Relaxed surfaces of GeP3MgLi3 (Cm)

Miller indices refer to the conventional cell with roughly a = 13.6 Å, b = 4.0 Å, c = 5.8 Å, beta = 115.4°. A slab's termination, or an adsorbate's site, needn't be the most stable one. Unless it was free, the lattice is the bulk crystal's, which may come from another functional.

A (010) slab (6 Ge, 18 Li, 6 Mg and 18 P atoms), relaxed in r2SCAN:
48
Lattice="6.04 0 0 0.0567 12.2004 0 0 0 24.3059" pbc="T T F"
Li 2.921 8.302 6.85
Li 2.984 3.816 6.924
P 1.174 2.032 7.086
P 1.832 6.076 7.089
P 1.258 10.235 7.096
Li 0.157 7.89 7.502
Ge 0.39 0.025 7.596
Mg 0.197 4.34 7.631
P 4.249 8.126 8.988
Li 2.791 1.842 9.149
P 4.266 4.136 9.099
Ge 3.022 6.142 9.079
Mg 2.88 10.362 9.077
Li 5.822 2.114 9.226
Li 5.911 9.983 9.188
P 4.674 -0.001 9.253
P 1.654 6.098 11.11
Li 5.857 7.941 11.094
Li 2.91 8.24 11.073
Ge 0.032 0.03 11.237
P 1.237 2.012 11.207
Li 2.899 3.855 11.156
Mg 5.893 4.25 11.157
P 1.344 10.266 11.163
P 4.336 4.166 13.143
Ge 3.08 6.131 13.069
P 4.285 8.112 13.099
Mg 2.901 10.35 13.149
Li 2.809 1.841 13.212
Li 5.902 2.139 13.233
Li 5.947 9.956 13.15
P 4.702 12.198 13.196
Li 2.863 3.883 15.118
P 1.682 6.099 15.053
Li 2.831 8.214 15.08
Ge 6.013 0.042 15.227
Mg 5.872 4.262 15.229
Li 5.839 7.942 15.157
P 1.274 10.236 15.207
P 1.201 2.026 15.318
Ge 3.438 6.125 16.71
Mg 3.246 10.44 16.675
Li 3.149 1.789 16.804
P 4.249 4.135 17.21
P 4.222 8.132 17.22
P 4.881 12.176 17.217
Li 6.032 9.916 17.382
Li 5.912 2.201 17.456

A (11-2) slab (5 Ge, 15 Li, 5 Mg and 15 P atoms), relaxed in r2SCAN with the first 13 atoms held:
40
Lattice="7.0818 0 0 -2.2772 8.7874 0 0 0 25.2038" pbc="T T F"
P 2.325 1.486 10.832
Li -1.34 8.132 10.85
Li 3.571 3.575 10.949
Ge 2.248 5.976 11.89
P 3.39 8.159 11.936
P 0.027 6.347 12.474
Li 0.939 8.639 12.492
Mg 5.968 4.067 12.552
Li 2.064 2.36 13.215
P 3.452 4.501 13.197
Li 4.697 6.59 13.314
Ge 5.652 0.204 14.255
P -0.288 2.387 14.301
P 1.078 2.213 7.247
Li 5.753 2.631 7.615
Ge 0.088 0.182 7.735
P 4.948 0.28 7.655
Mg 1.478 6.949 8.063
P -1.021 7.158 8.276
Li 2.601 0.766 8.452
Li 4.619 5.266 8.884
Ge 1.099 2.943 9.51
P 2.25 5.103 9.54
P 5.939 3.372 10.044
Mg 4.859 1.065 10.203
Li -0.12 5.612 10.18
P 3.428 0.563 14.852
Li 4.439 2.907 14.905
Mg 0.052 7.02 14.991
P 4.567 7.506 15.586
Li 0.995 0.847 15.673
Li 3.138 5.319 15.673
Ge -0.28 3.326 16.646
P 0.814 5.367 16.674
Mg 3.166 1.693 17.104
P 4.563 3.673 17.274
Li -1.49 5.829 17.321
Li 6.472 0.056 17.623
P 0.873 1.864 18.035
Li 2.094 4.066 18.294

A (51-2) slab (5 Ge, 15 Li, 5 Mg and 15 P atoms), relaxed in r2SCAN with the first 8 atoms held:
40
Lattice="7.1059 0 0 -0.3458 10.0091 0 0 0 22.8826" pbc="T T F"
P 3.399 2.538 11.32
Li 3.46 4.972 11.347
Mg 5.864 6.638 11.299
P 5.655 9.18 11.303
Li 5.705 1.61 11.515
Ge 1.189 3.179 11.519
Li 3.01 10 11.46
P 1.101 5.64 11.584
Li 3.249 5.112 7.016
P 0.732 5.997 7.042
Li 1.003 8.463 7.001
P 3.331 2.745 7.081
Li 0.949 3.466 7.414
Mg 3.906 0.478 7.489
P 5.786 9.215 7.521
Ge 6.07 6.884 7.911
Mg 4.642 3.372 9.084
Li 2.301 1.84 9.19
P 4.449 5.959 9.188
P 1.973 9.29 9.187
Li 1.863 6.751 9.331
Ge 0.132 0.003 9.482
Li 4.228 8.402 9.462
P -0.069 2.434 9.571
P 0.013 2.432 13.437
P 4.486 5.731 13.414
Li 4.599 8.146 13.367
Mg -0.15 9.916 13.371
Li 4.574 3.147 13.515
Li 6.835 4.887 13.615
Ge 2.259 6.378 13.641
P 2.17 8.85 13.619
Mg 1.813 3.356 14.979
Ge 3.613 9.99 15.063
Li 5.701 6.551 15.436
P 1.136 5.712 15.523
P 5.638 9.081 15.467
Li 6.133 1.558 15.736
P 3.73 2.032 15.817
Li 0.933 8.126 15.765
